Relaxed point defects in TiSrCu2O4 (P-1)

Each is one defect in a periodic cell, named by the atoms that it adds and removes. Nearby atoms may have rearranged, and its site needn't be the most stable one. Unless it was free, the lattice is the bulk crystal's, which may come from another functional.

One O vacancy (Cu16O31Sr8Ti8, charge +2), loosely relaxed in r2SCAN:
63
Lattice="4.1179 -6.9779 5.2574 4.2109 7.1224 5.3768 -3.7142 0.0644 10.4012" pbc="T T T"
O -0.213 0.77 3.22
Cu 1.504 -1.989 4.194
O 3.284 -1.887 4.357
Cu 1.174 0.433 4.393
O 3.236 4.962 4.45
O -0.905 -0.571 5.865
Cu 0.94 2.107 6.149
O 2.705 2.228 6.47
Ti 3.797 -6.089 6.56
O 2.522 -4.62 6.613
Cu 0.811 -0.55 6.562
Sr 3.997 -2.55 6.705
Sr 4.201 4.535 6.731
Ti 4.004 0.916 6.889
O 2.506 -0.525 7.293
O -2.016 0.735 8.442
O 4.058 0.887 8.722
Sr 2.234 -4.329 9.038
O 3.812 -2.224 9.146
Sr 2.401 2.773 9.072
O 3.983 4.848 9.133
Ti 2.596 -0.745 9.25
Ti 2.701 6.296 9.204
Cu -0.373 0.669 9.264
Cu -0.485 -2.064 9.46
Cu 5.708 0.7 9.472
O 1.311 -2.034 9.581
Cu 5.563 -2.015 9.555
O 1.467 4.941 9.653
O 1.363 0.725 9.892
O 7.448 0.713 10.004
O -2.766 -0.447 11.038
O 3.209 -0.435 11.151
O 3.271 -4.834 11.313
O 3.193 2.294 11.422
Cu -1.03 2.25 11.524
Cu -1.022 -0.479 11.647
Cu 4.99 2.278 11.577
Ti 1.949 -6.131 11.766
O 0.793 -4.596 11.798
Sr 2.363 -2.617 11.787
Cu 4.947 -0.465 11.779
Ti 1.918 0.982 11.815
O 0.69 2.418 12.039
Sr 2.217 4.501 11.983
O 0.646 -0.625 12.434
O 6.606 -0.59 12.552
O 2.124 0.815 13.833
Sr 0.44 -4.265 14.216
O 2.106 -2.342 14.21
Ti 1.08 -0.84 14.282
Sr 0.453 2.763 14.44
O 1.983 4.806 14.416
Ti 0.814 6.347 14.428
Cu 3.804 0.696 14.596
Cu 3.807 -2.009 14.724
O 5.553 0.68 15.198
O 1.267 -0.348 16.26
O 1.309 -4.668 16.534
O 1.464 2.329 16.712
Cu 3.258 2.321 16.764
Cu 3.05 -0.376 16.923
O 4.706 -0.5 17.753

One O vacancy (Cu16O31Sr8Ti8, charge +1, atomic moments summing to 0.6 μB), loosely relaxed in r2SCAN:
63
Lattice="4.1179 -6.9779 5.2574 4.2109 7.1224 5.3768 -3.7142 0.0644 10.4012" pbc="T T T"
O -0.175 0.739 3.245
Cu 1.516 0.599 4.11
Cu 1.51 -1.965 4.184
O 3.303 -2.026 4.351
O 3.224 4.945 4.457
O -0.915 -0.561 5.843
Cu 0.954 2.117 6.127
Cu 0.854 -0.497 6.405
Ti 3.788 -6.113 6.588
O 2.522 -4.641 6.647
Sr 3.992 -2.556 6.713
O 2.674 2.352 6.671
Sr 4.194 4.507 6.728
Ti 3.911 0.935 6.849
O 2.486 -0.544 7.286
O -2.016 0.716 8.437
O 4.045 0.865 8.689
Sr 2.258 -4.327 9.052
Sr 2.384 2.776 9.122
O 3.984 4.852 9.129
O 3.802 -2.23 9.151
Ti 2.576 -0.749 9.237
Ti 2.74 6.312 9.223
Cu -0.383 0.653 9.28
Cu 5.697 0.701 9.448
Cu -0.494 -2.076 9.489
O 1.304 -2.05 9.595
Cu 5.55 -2.034 9.574
O 1.478 4.964 9.672
O 1.358 0.704 9.896
O 7.434 0.706 10.004
O -2.783 -0.458 11.046
O 3.208 -0.439 11.15
O 3.262 -4.833 11.315
O 3.2 2.287 11.449
Cu -1.037 2.231 11.543
Cu 4.993 2.258 11.603
Cu -1.055 -0.477 11.707
Ti 1.957 -6.125 11.754
O 0.769 -4.598 11.803
Sr 2.358 -2.605 11.802
Cu 4.95 -0.464 11.776
Ti 1.924 0.966 11.834
O 0.701 2.422 12.002
Sr 2.24 4.514 11.998
O 0.636 -0.632 12.434
O 6.61 -0.571 12.557
O 2.121 0.814 13.823
Sr 0.478 -4.291 14.232
O 2.113 -2.289 14.218
Ti 1.005 -0.827 14.31
Sr 0.432 2.741 14.406
O 1.98 4.812 14.419
Ti 0.793 6.336 14.43
Cu 3.8 0.718 14.594
Cu 3.82 -1.975 14.726
O 5.55 0.699 15.193
O 1.249 -0.367 16.268
O 1.303 -4.679 16.557
O 1.435 2.301 16.661
Cu 3.233 2.314 16.749
Cu 3.033 -0.384 16.928
O 4.69 -0.515 17.759

One Sr vacancy (Cu16O32Sr7Ti8, charge -2), loosely relaxed in r2SCAN:
63
Lattice="4.1179 -6.9779 5.2574 4.2109 7.1224 5.3768 -3.7142 0.0644 10.4012" pbc="T T T"
O -0.128 0.612 3.263
Cu 1.515 0.639 4.072
Cu 1.362 -2.079 4.231
O 3.141 -2.003 4.284
O 3.374 4.873 4.399
O 3.236 0.699 4.703
O -0.993 -0.462 5.826
Cu 0.788 2.273 6.297
Ti 3.794 -6.255 6.548
O 2.575 -4.829 6.511
Cu 0.718 -0.43 6.478
Ti 3.774 0.869 6.658
O 2.53 2.42 6.768
Sr 4.022 4.441 6.8
O 2.347 -0.424 7.282
O -1.944 0.703 8.448
O 4.036 0.824 8.616
Sr 2.767 -4.184 8.84
O 3.987 -2.089 9.031
Ti 2.739 -0.749 9.138
Sr 2.29 2.726 9.162
Cu -0.314 -2.1 9.304
Cu -0.311 0.598 9.264
Cu 5.739 0.698 9.322
O 3.821 4.803 9.255
Ti 2.648 6.375 9.27
Cu 5.72 -2.01 9.408
O 1.471 -2.146 9.483
O 1.362 5.044 9.66
O 1.399 0.624 9.925
O 7.487 0.634 9.925
O -2.79 -0.65 10.996
O 3.192 -0.512 11.191
O 3.108 -4.669 11.348
O 3.251 2.253 11.421
Cu 5.036 2.164 11.547
Cu -0.946 2.174 11.555
Cu -1.075 -0.541 11.661
Ti 1.852 -6.012 11.802
Cu 4.933 -0.515 11.786
Sr 1.968 -2.535 11.872
Ti 1.969 0.911 11.856
O 0.796 2.474 11.909
Sr 2.336 4.517 11.872
O 0.601 -4.623 12.149
O 0.566 -0.507 12.484
O 6.599 -0.599 12.566
O 2.191 0.817 13.8
O 2.158 4.835 14.249
O 1.979 -2.188 14.285
Sr 0.667 2.754 14.347
Ti 0.905 6.308 14.397
Ti 0.771 -0.725 14.5
Cu 3.855 0.804 14.569
Sr 0.453 -4.13 14.668
Cu 3.705 -1.935 14.717
O 5.595 0.906 15.153
O 1.325 -0.397 16.376
O 1.405 -4.955 16.717
O 1.329 2.343 16.697
Cu 3.06 -0.441 16.988
Cu 3.091 2.3 17.03
O 4.756 -0.511 17.721

One Cu vacancy (Cu15O32Sr8Ti8, charge -1), relaxed in r2SCAN:
63
Lattice="4.1179 -6.9779 5.2574 4.2109 7.1224 5.3768 -3.7142 0.0644 10.4012" pbc="T T T"
O -0.167 0.723 3.255
Cu 1.488 0.661 4.04
Cu 1.459 -2.091 4.224
O 3.244 -2.097 4.41
O 3.275 4.963 4.435
O 3.218 0.666 4.637
O -0.933 -0.534 5.817
Cu 0.855 2.201 6.299
Cu 0.801 -0.528 6.44
Ti 3.776 -6.136 6.566
Ti 3.86 0.889 6.612
O 2.56 -4.626 6.661
Sr 4.14 -2.545 6.713
O 2.601 2.403 6.714
Sr 4.13 4.488 6.724
O 2.444 -0.626 7.257
O -1.998 0.829 8.511
O 4.023 0.771 8.577
Sr 2.35 -4.323 9.092
O 3.864 -2.235 9.125
Sr 2.427 2.732 9.128
O 3.932 4.828 9.148
Ti 2.645 -0.743 9.185
Ti 2.692 6.308 9.246
Cu -0.341 0.701 9.276
Cu 5.661 0.709 9.41
Cu -0.421 -2.073 9.463
O 1.373 -2.08 9.594
Cu 5.601 -2.03 9.584
O 1.432 4.954 9.638
O 1.4 0.665 9.875
O 7.413 0.71 9.99
O -2.794 -0.479 11.054
O 3.213 -0.464 11.165
O 3.184 -4.785 11.397
Cu -0.996 2.231 11.468
O 3.237 2.272 11.451
Cu 5.028 2.271 11.608
Cu -1.057 -0.491 11.669
Ti 1.876 -6.144 11.812
Cu 4.948 -0.471 11.787
O 0.689 -4.635 11.862
Sr 2.21 -2.546 11.901
Ti 1.946 0.934 11.853
O 0.744 2.441 11.918
Sr 2.272 4.519 11.96
O 0.602 -0.563 12.45
O 6.616 -0.547 12.557
O 2.16 0.839 13.795
Sr 0.463 -4.258 14.277
O 2.017 -2.204 14.312
Sr 0.507 2.796 14.325
O 2.054 4.837 14.396
Ti 0.852 6.357 14.391
Ti 0.816 -0.684 14.459
Cu 3.837 0.749 14.523
Cu 3.77 -2.033 14.677
O 5.549 0.72 15.182
O 1.293 -0.401 16.319
O 1.33 -4.721 16.578
O 1.385 2.32 16.619
Cu 3.17 2.329 16.774
O 4.884 -0.506 17.797

One Ti vacancy (Cu16O32Sr8Ti7, charge -4), loosely relaxed in r2SCAN:
63
Lattice="4.1179 -6.9779 5.2574 4.2109 7.1224 5.3768 -3.7142 0.0644 10.4012" pbc="T T T"
O -0.159 0.352 3.499
Cu 1.507 0.54 4.135
Cu 1.426 -2.226 4.333
O 3.228 -2.008 4.304
O 3.344 4.817 4.537
O 3.241 0.736 4.687
O -1 -0.478 5.993
Cu 0.718 2.269 6.307
O 2.567 -4.075 6.402
Cu 0.746 -0.45 6.521
Ti 3.745 1.056 6.638
Sr 4.176 -2.346 6.667
O 2.46 2.454 6.77
Sr 4.083 4.72 6.858
O 2.422 -0.563 7.234
O -1.988 0.741 8.463
O 3.91 0.862 8.559
Sr 2.797 -4.502 8.782
O 3.948 -2.16 9.057
Ti 2.6 -0.823 9.162
Cu -0.332 0.61 9.217
Cu 5.61 0.692 9.166
Sr 2.24 2.752 9.167
Cu -0.384 -2.192 9.323
Ti 2.654 6.293 9.295
O 3.858 4.673 9.361
O 1.415 -2.244 9.489
O 7.337 0.489 9.545
Cu 5.677 -2.064 9.579
O 1.387 0.58 9.864
O 1.367 4.914 9.91
O -2.617 -0.613 10.773
O 3.122 -0.639 11.134
O 3.05 -4.691 11.333
O 3.418 2.072 11.34
Cu 5.167 2.465 11.406
Cu -1.004 -0.474 11.541
Cu -0.779 2.521 11.495
Ti 1.786 -6.123 11.809
Ti 2.068 0.906 11.818
O 0.987 2.455 11.82
Sr 1.882 -2.642 11.906
Cu 4.792 -0.756 11.853
Sr 2.595 4.418 11.885
O 0.533 -4.67 12.167
O 0.579 -0.481 12.447
O 6.306 -0.905 12.789
O 2.2 0.859 13.763
O 2.113 4.72 14.163
O 2.007 -2.083 14.299
Sr 0.592 2.812 14.254
Ti 0.79 -0.649 14.372
Ti 0.87 6.32 14.445
Cu 3.846 0.781 14.562
Sr 0.432 -4.479 14.798
Cu 3.726 -1.996 14.847
O 5.57 0.836 15.166
O 1.385 -0.216 16.317
O 1.26 2.504 16.674
O 1.623 -4.271 16.819
Cu 3.13 -0.334 16.93
Cu 3.028 2.378 17.021
O 4.81 -0.542 17.655

One interstitial O atom (Cu16O33Sr8Ti8, charge -2), loosely relaxed in r2SCAN:
65
Lattice="4.1179 -6.9779 5.2574 4.2109 7.1224 5.3768 -3.7142 0.0644 10.4012" pbc="T T T"
O 1.235 2.387 2.848
O -0.241 0.353 3.291
Cu 1.416 0.51 4.155
Cu 1.445 -2.133 4.319
O 3.248 -2.083 4.459
O 3.237 4.976 4.52
O 3.197 0.604 4.712
O -0.976 -0.58 5.924
Cu 0.817 2.183 6.37
Cu 0.777 -0.559 6.467
O 2.863 -4.746 6.642
Ti 3.801 0.966 6.585
Sr 4.342 -2.55 6.733
O 2.563 2.43 6.733
Sr 4.167 4.561 6.733
Ti 4.494 -5.694 6.851
O 2.452 -0.69 7.196
O -2.017 0.69 8.43
O 3.924 0.79 8.529
Sr 2.633 -4.418 9.081
O 3.841 -2.17 9.132
Ti 2.543 -0.792 9.112
Cu -0.339 0.631 9.186
Sr 2.41 2.72 9.179
O 3.931 4.683 9.235
Ti 2.616 6.139 9.233
Cu 5.578 0.683 9.274
O 1.333 -2.2 9.536
Cu -0.474 -2.146 9.505
Cu 5.563 -1.945 9.635
O 7.342 0.653 9.619
O 1.378 0.622 9.857
O 1.399 4.817 9.936
Cu -0.748 2.454 11.023
O 3.135 -0.51 11.127
O -2.781 -0.302 11.077
O 3.152 -4.805 11.435
O 3.455 2.172 11.507
Cu -1.029 -0.449 11.626
Cu 5.29 2.091 11.601
Ti 1.867 -6.198 11.757
O 0.63 -4.675 11.793
Cu 4.823 -0.662 11.822
Sr 2.135 -2.587 11.869
Ti 2.061 0.939 11.89
O 0.875 2.436 11.854
Sr 2.432 4.418 12.105
O 0.589 -0.566 12.46
O 6.311 -1.08 12.731
O 2.151 0.854 13.8
Sr 0.194 -4.249 14.144
O 2.039 -2.11 14.243
Sr 0.046 2.802 14.16
Ti 0.802 -0.694 14.403
Ti 0.807 6.425 14.44
O 1.979 4.823 14.486
Cu 3.83 0.735 14.55
Cu 3.752 -2.101 14.843
O 5.569 0.685 15.155
O 1.59 -4.505 15.96
O 1.41 -0.365 16.338
O 1.306 2.368 16.512
Cu 3.107 2.324 16.646
Cu 3.153 -0.413 16.927
O 4.795 -0.598 17.729

One interstitial O atom (Cu16O33Sr8Ti8, charge -1, atomic moments summing to 1 μB), loosely relaxed in r2SCAN:
65
Lattice="4.1179 -6.9779 5.2574 4.2109 7.1224 5.3768 -3.7142 0.0644 10.4012" pbc="T T T"
O 1.676 1.89 2.605
O -0.265 0.522 3.3
Cu 1.429 0.607 4.1
Cu 1.434 -2.098 4.283
O 3.227 -2.081 4.41
O 3.219 4.971 4.459
O 3.204 0.593 4.731
O -0.958 -0.565 5.896
Cu 0.845 2.201 6.336
Cu 0.795 -0.532 6.449
Ti 3.833 0.94 6.62
Ti 4.312 -5.845 6.7
O 2.775 -4.696 6.712
Sr 4.211 -2.561 6.693
Sr 4.132 4.52 6.719
O 2.586 2.404 6.754
O 2.453 -0.646 7.228
O -2.013 0.726 8.43
O 4.029 0.758 8.558
Sr 2.349 -4.389 9.089
O 3.819 -2.257 9.111
Ti 2.591 -0.784 9.153
Cu -0.345 0.674 9.222
Sr 2.438 2.719 9.186
O 3.927 4.741 9.205
Ti 2.606 6.178 9.228
Cu 5.668 0.656 9.391
Cu -0.477 -2.102 9.523
O 1.325 -2.124 9.568
Cu 5.543 -2 9.594
O 1.388 0.643 9.857
O 7.423 0.704 9.939
O 1.401 4.835 9.868
O 3.178 -0.49 11.119
O -2.768 -0.405 11.07
Cu -0.903 2.415 11.254
O 3.184 -4.796 11.38
O 3.404 2.201 11.504
Cu -1.014 -0.48 11.631
Cu 5.227 2.135 11.619
O 0.672 -4.647 11.734
Ti 1.912 -6.16 11.769
Cu 4.878 -0.593 11.793
Sr 2.208 -2.569 11.879
Ti 2.02 0.947 11.858
O 0.837 2.441 11.85
Sr 2.397 4.447 12.073
O 0.619 -0.572 12.445
O 6.398 -0.936 12.686
O 2.125 0.86 13.795
Sr 0.197 -4.254 14.085
Sr 0.211 2.765 14.214
O 2.022 -2.138 14.259
Ti 0.809 -0.698 14.39
Ti 0.784 6.391 14.435
O 1.986 4.851 14.461
Cu 3.788 0.697 14.571
Cu 3.74 -2.104 14.838
O 5.524 0.647 15.185
O 1.462 -4.501 16.01
O 1.391 -0.399 16.339
O 1.336 2.347 16.534
Cu 3.139 2.324 16.617
Cu 3.121 -0.426 16.95
O 4.758 -0.547 17.761

One interstitial Sr atom (Cu16O32Sr9Ti8, charge +2), loosely relaxed in r2SCAN:
65
Lattice="4.1179 -6.9779 5.2574 4.2109 7.1224 5.3768 -3.7142 0.0644 10.4012" pbc="T T T"
O -0.092 0.65 3.263
Cu 1.517 -2.081 4.002
Cu 1.597 0.596 3.994
O 3.286 4.9 4.338
O 3.302 0.613 4.705
O -0.976 -0.483 5.806
Cu 0.785 2.249 6.409
Cu 0.727 -0.372 6.466
Ti 3.829 -6.144 6.617
Sr 3.404 -2.527 6.578
O 2.473 -4.798 6.721
Ti 3.746 0.912 6.657
Sr 3.963 4.482 6.724
O 2.544 2.381 6.755
O 2.352 -0.46 7.285
O -2.032 0.694 8.451
O 4.037 0.784 8.626
O 3.898 -2.172 8.949
Sr 2.566 -4.345 9.136
Ti 2.717 -0.722 9.23
Cu -0.375 0.64 9.248
Sr 2.456 2.732 9.177
O 3.934 4.837 9.172
Cu 5.64 -2.005 9.316
Ti 2.648 6.275 9.264
Cu -0.371 -2.055 9.443
Cu 5.716 0.713 9.381
O 1.425 -2.094 9.488
O 1.386 4.932 9.795
O 1.345 0.678 9.902
O 7.45 0.694 10.019
O -2.819 -0.541 11.062
O 3.174 -0.52 11.162
O 3.12 -4.747 11.491
O 3.176 2.195 11.482
Cu -1.116 -0.652 11.748
Cu -1.104 1.76 11.742
Cu 4.952 2.108 11.703
Ti 1.858 -6.114 11.771
Sr 1.969 -2.548 11.841
Cu 4.897 -0.529 11.807
Ti 1.82 0.921 11.802
O 0.626 -4.652 11.889
O 0.637 2.469 11.946
Sr 2.634 4.496 12.02
O 0.573 -0.555 12.464
O 6.554 -0.578 12.595
O 2.148 0.819 13.799
Cu 4.088 -1.561 13.869
O 2.265 -2.102 14.249
Sr 0.581 -4.319 14.299
Sr 0.649 2.76 14.386
O 2.1 4.875 14.369
Ti 0.847 6.319 14.415
Ti 0.934 -0.688 14.452
Cu 3.839 0.858 14.509
O -0.385 -2.052 14.59
O 5.548 0.772 15.17
O 1.343 -0.586 16.447
Sr 3.377 -2.459 16.467
O 1.292 -4.601 16.67
O 1.331 2.306 16.703
Cu 3.101 2.401 16.865
Cu 2.856 0.059 17.471
O 4.67 -0.565 17.737

One interstitial Cu atom (Cu17O32Sr8Ti8, charge +1), loosely relaxed in r2SCAN:
65
Lattice="4.1179 -6.9779 5.2574 4.2109 7.1224 5.3768 -3.7142 0.0644 10.4012" pbc="T T T"
O -0.157 0.705 3.243
Cu 1.505 0.664 4.026
Cu 1.417 -2.093 4.269
O 3.209 -2.091 4.381
O 3.302 4.886 4.488
O 3.226 0.676 4.668
O -0.908 -0.434 5.803
Cu 0.822 2.253 6.267
Cu 0.843 -0.406 6.395
Ti 3.757 -6.172 6.563
O 2.578 -4.656 6.612
Sr 4.151 -2.574 6.663
Ti 3.769 0.943 6.665
O 2.549 2.411 6.759
Sr 4.083 4.458 6.828
O 2.457 -0.614 7.237
O -2.055 0.676 8.419
O 3.98 0.801 8.61
Sr 2.384 -4.295 9.033
O 3.895 -2.199 9.071
Ti 2.672 -0.742 9.167
Cu -0.398 0.608 9.247
Sr 2.254 2.767 9.165
O 3.869 4.807 9.272
Ti 2.663 6.318 9.273
Cu 5.658 0.673 9.361
Cu -0.39 -2.064 9.513
Cu 5.634 -2.054 9.532
O 1.4 -2.08 9.579
O 1.392 5.007 9.748
O 1.337 0.652 9.896
O 7.397 0.649 9.976
O -2.82 -0.555 11.028
O 3.195 -0.472 11.174
O 3.146 -4.723 11.376
O 3.265 2.214 11.382
Cu -0.991 2.233 11.476
Cu 5.063 2.184 11.539
Cu -1.093 -0.506 11.654
Ti 1.914 -6.07 11.755
Cu 4.939 -0.497 11.791
Ti 1.97 0.915 11.797
Cu 0.023 4.459 11.833
O 0.659 -4.632 11.889
Sr 2.138 -2.533 11.9
O 0.757 2.613 11.875
Sr 2.844 4.512 12.018
O 0.56 -0.527 12.437
O 6.594 -0.572 12.587
O 2.165 0.832 13.741
Sr 0.435 -4.299 14.293
O 1.976 -2.161 14.304
Ti 0.744 -0.677 14.389
Sr 0.649 2.769 14.359
O 2.112 4.836 14.356
Ti 0.847 6.271 14.468
Cu 3.812 0.763 14.553
Cu 3.717 -1.936 14.734
O 5.536 0.769 15.2
O 1.315 -0.372 16.332
O 1.342 -4.803 16.558
O 1.351 2.327 16.701
Cu 3.136 2.304 16.831
Cu 3.033 -0.363 16.981
O 4.7 -0.706 17.728

One interstitial Ti atom (Cu16O32Sr8Ti9, charge +4), loosely relaxed in r2SCAN:
65
Lattice="4.1179 -6.9779 5.2574 4.2109 7.1224 5.3768 -3.7142 0.0644 10.4012" pbc="T T T"
Ti 1.655 0.891 2.315
O -0.056 0.798 3.145
O 2.896 0.721 3.72
Cu 1.395 -2.151 4.251
O 3.179 -2.057 4.318
O 3.303 4.918 4.445
Cu 1.234 0.388 4.708
O -0.934 -0.546 5.865
Cu 0.867 2.173 6.34
Ti 3.309 -6.317 6.48
O 2.619 -4.617 6.552
Sr 4.059 -2.432 6.645
Cu 0.708 -0.548 6.739
O 2.613 2.346 6.716
Sr 4.112 4.485 6.775
Ti 3.903 0.989 6.883
O 2.455 -0.53 7.308
O -2.053 0.66 8.443
O 4.076 0.86 8.701
Sr 2.437 -4.285 9.044
O 3.892 -2.203 9.068
Ti 2.613 -0.787 9.232
Cu -0.368 0.622 9.196
Sr 2.298 2.743 9.166
O 3.856 4.826 9.223
Cu -0.382 -2.093 9.361
Cu 5.745 0.646 9.418
Ti 2.595 6.238 9.392
Cu 5.633 -2.04 9.51
O 1.383 -2.148 9.604
O 1.359 4.968 9.77
O 1.346 0.635 9.871
O 7.518 0.619 9.979
O 3.212 -0.5 11.107
Cu -0.781 2.652 11.254
O 3.214 -4.82 11.366
Cu -0.836 -0.778 11.381
O 3.324 2.187 11.389
O -2.69 -0.363 11.496
Cu 5.094 2.219 11.517
Cu 4.907 -0.45 11.746
Ti 1.872 -6.06 11.764
Ti 1.997 0.916 11.809
O 0.713 -4.597 11.947
Sr 2.318 -2.6 11.926
O 0.892 2.491 11.879
Sr 2.471 4.397 11.97
O 0.738 -0.704 12.321
O 6.512 -0.578 12.614
O 2.154 0.783 13.751
Ti 0.773 -0.741 14.241
Ti 0.783 6.273 14.174
O 2.082 4.92 14.332
Sr 0.542 -4.274 14.368
O 1.973 -2.201 14.358
Sr 0.65 2.745 14.375
Cu 3.817 0.751 14.551
Cu 3.685 -2.021 14.888
O 5.56 0.778 15.188
O 1.151 -0.236 16.189
O 1.402 2.385 16.73
O 1.547 -4.616 16.828
Cu 2.952 -0.276 16.826
Cu 3.187 2.367 16.868
O 4.625 -0.55 17.626

One interstitial Ti atom (Cu16O32Sr8Ti9, charge +3, atomic moments summing to 0.9 μB), loosely relaxed in r2SCAN:
65
Lattice="4.1179 -6.9779 5.2574 4.2109 7.1224 5.3768 -3.7142 0.0644 10.4012" pbc="T T T"
Ti 1.525 0.911 2.228
O -0.102 0.758 3.204
Cu 1.387 -2.163 4.29
O 3.173 -2.05 4.309
O 3.308 4.913 4.48
Cu 1.281 0.406 4.688
O -0.944 -0.536 5.886
Cu 0.861 2.175 6.335
Ti 3.261 -6.343 6.466
O 2.642 -4.58 6.552
Sr 4.048 -2.432 6.637
Cu 0.716 -0.528 6.721
O 2.606 2.352 6.726
Sr 4.135 4.485 6.813
Ti 3.897 0.993 6.897
O 2.458 -0.525 7.312
O -2.042 0.658 8.439
O 4.063 0.863 8.712
Sr 2.438 -4.301 9.028
O 3.898 -2.207 9.063
Ti 2.626 -0.784 9.241
Cu -0.361 0.614 9.197
Sr 2.283 2.747 9.177
O 3.849 4.78 9.278
Cu -0.383 -2.106 9.366
Cu 5.734 0.66 9.421
Ti 2.59 6.223 9.394
Cu 5.638 -2.039 9.515
O 1.389 -2.149 9.6
O 1.348 4.956 9.813
O 1.354 0.631 9.874
O 7.519 0.632 9.91
O 3.237 -0.504 11.109
Cu -0.726 2.731 11.271
O 3.205 -4.811 11.367
Cu -0.84 -0.793 11.389
O -2.691 -0.391 11.419
O 3.35 2.173 11.38
Cu 5.122 2.221 11.505
Ti 1.869 -6.066 11.767
Cu 4.936 -0.487 11.771
Ti 2.02 0.917 11.809
Sr 2.321 -2.593 11.922
O 0.941 2.504 11.884
O 0.71 -4.593 11.964
Sr 2.519 4.393 11.975
O 0.749 -0.709 12.301
O 6.522 -0.693 12.675
O 2.151 0.792 13.751
O -0.854 0.787 14.02
Ti 0.746 -0.724 14.214
Ti 0.775 6.279 14.183
O 1.966 -2.172 14.34
O 2.082 4.909 14.321
Sr 0.554 -4.276 14.399
Sr 0.624 2.75 14.368
Cu 3.812 0.747 14.555
Cu 3.676 -2.021 14.901
O 5.55 0.77 15.202
O 1.133 -0.223 16.178
O 1.399 2.384 16.722
O 1.611 -4.521 16.794
Cu 2.935 -0.283 16.828
Cu 3.186 2.369 16.872
O 4.609 -0.544 17.633

O in place of one Sr atom (Cu16O33Sr7Ti8, charge -2), loosely relaxed in r2SCAN:
64
Lattice="4.1179 -6.9779 5.2574 4.2109 7.1224 5.3768 -3.7142 0.0644 10.4012" pbc="T T T"
O -0.187 0.556 3.226
Cu 1.466 0.622 4.042
Cu 1.349 -2.059 4.24
O 3.125 -1.967 4.268
O 3.4 4.911 4.44
O 3.188 0.729 4.68
O -1.018 -0.449 5.827
Cu 0.774 2.307 6.284
Ti 3.572 -6.424 6.515
O 2.576 -4.862 6.473
Cu 0.693 -0.391 6.47
Ti 3.741 0.903 6.634
O 2.519 2.48 6.742
Sr 4.104 4.433 6.821
O 4.966 -3.795 7.1
O 2.324 -0.38 7.261
O -1.952 0.704 8.425
O 4.004 0.906 8.586
Sr 3.019 -4.078 8.732
O 4.028 -1.914 9.063
Ti 2.697 -0.693 9.13
Sr 2.259 2.769 9.148
Cu -0.326 0.635 9.247
Cu -0.3 -2.075 9.27
Cu 5.723 0.754 9.251
O 3.806 4.81 9.277
Ti 2.638 6.394 9.333
O 1.491 -2.148 9.425
Cu 5.757 -1.926 9.421
O 1.336 5.072 9.674
O 1.383 0.661 9.911
O 7.463 0.659 9.884
O -2.817 -0.568 11.009
O 3.14 -0.501 11.202
O 3.09 -4.646 11.329
O 3.253 2.262 11.404
Cu -0.885 2.067 11.516
Cu 5.031 2.12 11.513
Cu -1.087 -0.512 11.649
Ti 1.807 -5.953 11.78
Sr 1.884 -2.53 11.842
Cu 4.884 -0.565 11.757
Ti 1.962 0.932 11.857
O 0.818 2.518 11.879
Sr 2.344 4.515 11.882
O 0.565 -4.608 12.223
O 6.551 -0.669 12.532
O 0.549 -0.479 12.473
O 2.156 0.862 13.799
O 1.962 -2.147 14.256
Sr 0.585 2.791 14.308
O 2.159 4.869 14.258
Ti 0.909 6.341 14.355
Ti 0.756 -0.687 14.488
Cu 3.823 0.851 14.577
Cu 3.685 -1.894 14.689
Sr 0.478 -4.05 14.855
O 5.567 0.928 15.16
O 1.297 -0.357 16.354
O 1.32 2.355 16.642
O 1.421 -5.065 16.824
Cu 3.027 -0.412 16.978
Cu 3.065 2.296 17.065
O 4.727 -0.502 17.71

O in place of one Sr atom (Cu16O33Sr7Ti8, charge -4), loosely relaxed in r2SCAN:
64
Lattice="4.1179 -6.9779 5.2574 4.2109 7.1224 5.3768 -3.7142 0.0644 10.4012" pbc="T T T"
O -0.122 0.512 3.026
O 1.689 2.882 3.056
Cu 1.562 0.883 3.784
Cu 1.383 -2.001 4.163
O 3.167 -1.977 4.317
O 3.347 4.964 4.418
O 3.197 0.712 4.716
O -1.001 -0.45 5.693
Ti 3.743 -6.126 6.26
Sr 4.353 -2.81 6.345
Cu 0.698 -0.431 6.366
Cu 0.732 2.282 6.454
Ti 3.718 0.937 6.639
O 2.606 -4.636 6.678
Sr 4.006 4.497 6.719
O 2.485 2.457 6.805
O 2.303 -0.494 7.216
O -1.912 0.547 8.331
O 3.955 0.832 8.57
O 3.943 -2.023 8.766
Sr 3.034 -4.297 9.074
Ti 2.599 -0.828 9.107
O 3.851 4.808 9.142
Ti 2.668 6.395 9.095
Cu 5.709 -2.14 9.208
Cu -0.319 0.579 9.204
Sr 2.332 2.729 9.172
Cu -0.352 -2.226 9.289
Cu 5.646 0.624 9.276
O 1.444 -2.28 9.538
O 1.402 5.011 9.569
O 7.399 0.655 9.818
O 1.387 0.615 9.862
O -2.794 -0.627 10.907
O 3.075 -0.642 11.162
O 3.29 2.212 11.414
O 3.067 -4.658 11.493
Cu -1.032 2.197 11.536
Cu -1.118 -0.471 11.62
Cu 4.828 -0.593 11.703
Cu 5.071 2.213 11.673
Ti 1.798 -6.089 11.756
Ti 1.959 0.915 11.818
O 0.792 2.447 11.778
Sr 2.345 4.54 11.824
O 0.514 -4.782 11.89
Sr 1.694 -2.666 12.057
O 6.505 -0.602 12.425
O 0.51 -0.475 12.459
O 2.135 0.892 13.756
Sr 0.375 2.826 14.187
O 2.114 4.792 14.189
O 1.986 -2.005 14.396
Ti 0.702 -0.608 14.432
Cu 3.853 0.876 14.448
Ti 0.882 6.337 14.363
Cu 3.741 -1.865 14.693
O 5.619 0.891 15.012
O 1.361 -4.962 16.22
O 1.285 -0.371 16.416
O 1.233 2.385 16.582
Cu 3.004 2.282 16.83
Cu 3.045 -0.406 16.958
O 4.75 -0.569 17.629
